Relaxed crystal structures

ScSbTe (P4/nmm), no spin, relaxed in r2SCAN:
{"group": "P4/nmm", "origin": 2, "cell": {"a": 4.169, "c": 8.836}, "sites": [["Sc", "2c", 0.25, 0.25, 0.2759], ["Sb", "2a", 0.75, 0.25, 0], ["Te", "2c", 0.25, 0.25, 0.6221]]}

AcSbTe (P4/nmm), relaxed in r2SCAN:
{"group": "P4/nmm", "origin": 2, "cell": {"a": 4.522, "c": 10.077}, "sites": [["Ac", "2c", 0.25, 0.25, 0.2792], ["Sb", "2a", 0.75, 0.25, 0], ["Te", "2c", 0.25, 0.25, 0.6253]]}

BaScSb (P4/nmm), relaxed in r2SCAN:
{"group": "P4/nmm", "origin": 2, "cell": {"a": 4.731, "c": 8.919}, "sites": [["Ba", "2c", 0.25, 0.25, 0.3516], ["Sc", "2a", 0.75, 0.25, 0], ["Sb", "2c", 0.25, 0.25, 0.7835]]}

LaSb2 (P4/nmm), relaxed in r2SCAN:
{"group": "P4/nmm", "origin": 2, "cell": {"a": 4.479, "c": 9.293}, "sites": [["La", "2c", 0.25, 0.25, 0.2836], ["Sb", "2a", 0.75, 0.25, 0], ["Sb", "2c", 0.25, 0.25, 0.6415]]}

NaRuSb (P4/nmm), no spin, relaxed in r2SCAN:
{"group": "P4/nmm", "origin": 2, "cell": {"a": 4.352, "c": 7.051}, "sites": [["Na", "2c", 0.25, 0.25, 0.3299], ["Ru", "2a", 0.75, 0.25, 0], ["Sb", "2c", 0.25, 0.25, 0.7974]]}

NaRuSb (P4/nmm), relaxed in r2SCAN:
{"group": "P4/nmm", "origin": 2, "cell": {"a": 4.352, "c": 7.051}, "sites": [["Na", "2c", 0.25, 0.25, 0.3299], ["Ru", "2a", 0.75, 0.25, 0], ["Sb", "2c", 0.25, 0.25, 0.7974]]}
